Relaxed structures: Ti3AuC

In Ti3AuC, one C atom in 6 was replaced by N or Si. All runs used one cell of 30 atoms, in which the atoms and the lattice relaxed.

Ti3AuC (Cmcm), relaxed in r2SCAN:
{"group": "Cmcm", "cell": {"a": 3.114, "b": 11.108, "c": 8.423}, "sites": [["Au", "4c", 0, 0.2533, 0.75], ["C", "4a", 0, 0, 0], ["Ti", "4c", 0, 0.0416, 0.25], ["Ti", "8f", 0, 0.3773, 0.0482]]}

Ti3AuC (Cmcm), relaxed in PBEsol:
{"group": "Cmcm", "cell": {"a": 3.088, "b": 11.013, "c": 8.374}, "sites": [["Au", "4c", 0, 0.2531, 0.75], ["C", "4a", 0, 0, 0], ["Ti", "4c", 0, 0.0408, 0.25], ["Ti", "8f", 0, 0.3769, 0.0467]]}

Ti3AuC (Cmcm), relaxed in HSE06:
{"group": "Cmcm", "cell": {"a": 3.095, "b": 11.086, "c": 8.402}, "sites": [["Au", "4c", 0, 0.2532, 0.75], ["C", "4a", 0, 0, 0], ["Ti", "4c", 0, 0.04, 0.25], ["Ti", "8f", 0, 0.3773, 0.0474]]}

N substituting for C in Ti3AuC (Cmcm), 1 in 6, relaxed in r2SCAN:
{"group": "C2/m", "cell": {"a": 11.068, "b": 9.332, "c": 8.415, "beta": 90.03}, "sites": [["Au", "4i", 0.2471, 0.5, 0.2494], ["Au", "8j", 0.247, 0.167, 0.2492], ["C", "2c", 0, 0, 0.5], ["C", "4g", 0, 0.3329, 0], ["C", "4h", 0, 0.3334, 0.5], ["N", "2a", 0, 0, 0], ["Ti", "4i", 0.0404, 0, 0.2497], ["Ti", "4i", 0.1232, 0.5, 0.9531], ["Ti", "4i", 0.1233, 0.5, 0.5478], ["Ti", "8j", 0.0411, 0.3329, 0.2501], ["Ti", "8j", 0.1217, 0.1654, 0.9532], ["Ti", "8j", 0.1231, 0.1667, 0.5479]]}

N substituting for C in Ti3AuC (Cmcm), 1 in 6, relaxed in PBEsol:
{"group": "C2/m", "cell": {"a": 10.98, "b": 9.251, "c": 8.366, "beta": 90.03}, "sites": [["Au", "4i", 0.2471, 0.5, 0.2495], ["Au", "8j", 0.2472, 0.1672, 0.2491], ["C", "2c", 0, 0, 0.5], ["C", "4g", 0, 0.3331, 0], ["C", "4h", 0, 0.3334, 0.5], ["N", "2a", 0, 0, 0], ["Ti", "4i", 0.0397, 0, 0.2497], ["Ti", "4i", 0.1236, 0.5, 0.9544], ["Ti", "4i", 0.1237, 0.5, 0.5466], ["Ti", "8j", 0.0403, 0.3329, 0.2501], ["Ti", "8j", 0.1219, 0.1652, 0.9545], ["Ti", "8j", 0.1234, 0.1666, 0.5466]]}

N substituting for C in Ti3AuC (Cmcm), 1 in 6, relaxed in HSE06:
{"group": "C2/m", "cell": {"a": 11.038, "b": 9.274, "c": 8.395, "beta": 90.03}, "sites": [["Au", "4i", 0.2472, 0.5, 0.2494], ["Au", "8j", 0.2471, 0.167, 0.2493], ["C", "2c", 0, 0, 0.5], ["C", "4g", 0, 0.3327, 0], ["C", "4h", 0, 0.3334, 0.5], ["N", "2a", 0, 0, 0], ["Ti", "4i", 0.0389, 0, 0.2499], ["Ti", "4i", 0.1234, 0.5, 0.9543], ["Ti", "4i", 0.1235, 0.5, 0.5467], ["Ti", "8j", 0.0394, 0.3329, 0.25], ["Ti", "8j", 0.1219, 0.1654, 0.9542], ["Ti", "8j", 0.1233, 0.1667, 0.5469]]}

Si substituting for C in Ti3AuC (Cmcm), 1 in 6, relaxed in r2SCAN:
{"group": "C2/m", "cell": {"a": 10.994, "b": 9.58, "c": 8.582, "beta": 90.01}, "sites": [["Au", "4i", 0.2498, 0, 0.25], ["Au", "8j", 0.2469, 0.1617, 0.7434], ["C", "2c", 0, 0, 0.5], ["C", "4g", 0, 0.3391, 0], ["C", "4h", 0, 0.3346, 0.5], ["Si", "2a", 0, 0, 0], ["Ti", "4i", 0.0456, 0, 0.729], ["Ti", "4i", 0.123, 0.5, 0.4561], ["Ti", "4i", 0.1244, 0.5, 0.0467], ["Ti", "8j", 0.0428, 0.3332, 0.7486], ["Ti", "8j", 0.1234, 0.1693, 0.4531], ["Ti", "8j", 0.1337, 0.1893, 0.0532]]}

Si substituting for C in Ti3AuC (Cmcm), 1 in 6, relaxed in PBEsol:
{"group": "C2/m", "cell": {"a": 10.87, "b": 9.513, "c": 8.538, "beta": 90.08}, "sites": [["Au", "4i", 0.2485, 0, 0.7511], ["Au", "8j", 0.2471, 0.1609, 0.2563], ["C", "2c", 0, 0, 0.5], ["C", "4g", 0, 0.3395, 0], ["C", "4h", 0, 0.3343, 0.5], ["Si", "2a", 0, 0, 0], ["Ti", "4i", 0.0448, 0, 0.2716], ["Ti", "4i", 0.1239, 0.5, 0.5411], ["Ti", "4i", 0.1254, 0.5, 0.9555], ["Ti", "8j", 0.042, 0.3336, 0.2515], ["Ti", "8j", 0.1241, 0.1695, 0.5459], ["Ti", "8j", 0.1343, 0.1901, 0.9484]]}

Si substituting for C in Ti3AuC (Cmcm), 1 in 6, relaxed in HSE06:
{"group": "C2/m", "cell": {"a": 10.993, "b": 9.506, "c": 8.556, "beta": 90.01}, "sites": [["Au", "4i", 0.2498, 0.5, 0.7498], ["Au", "8j", 0.247, 0.1625, 0.7438], ["C", "2c", 0, 0, 0.5], ["C", "4g", 0, 0.3391, 0], ["C", "4h", 0, 0.3351, 0.5], ["Si", "2a", 0, 0, 0], ["Ti", "4i", 0.0434, 0, 0.729], ["Ti", "4i", 0.123, 0.5, 0.4564], ["Ti", "4i", 0.1241, 0.5, 0.0463], ["Ti", "8j", 0.0407, 0.3329, 0.7484], ["Ti", "8j", 0.1234, 0.1689, 0.4548], ["Ti", "8j", 0.1337, 0.1893, 0.0515]]}
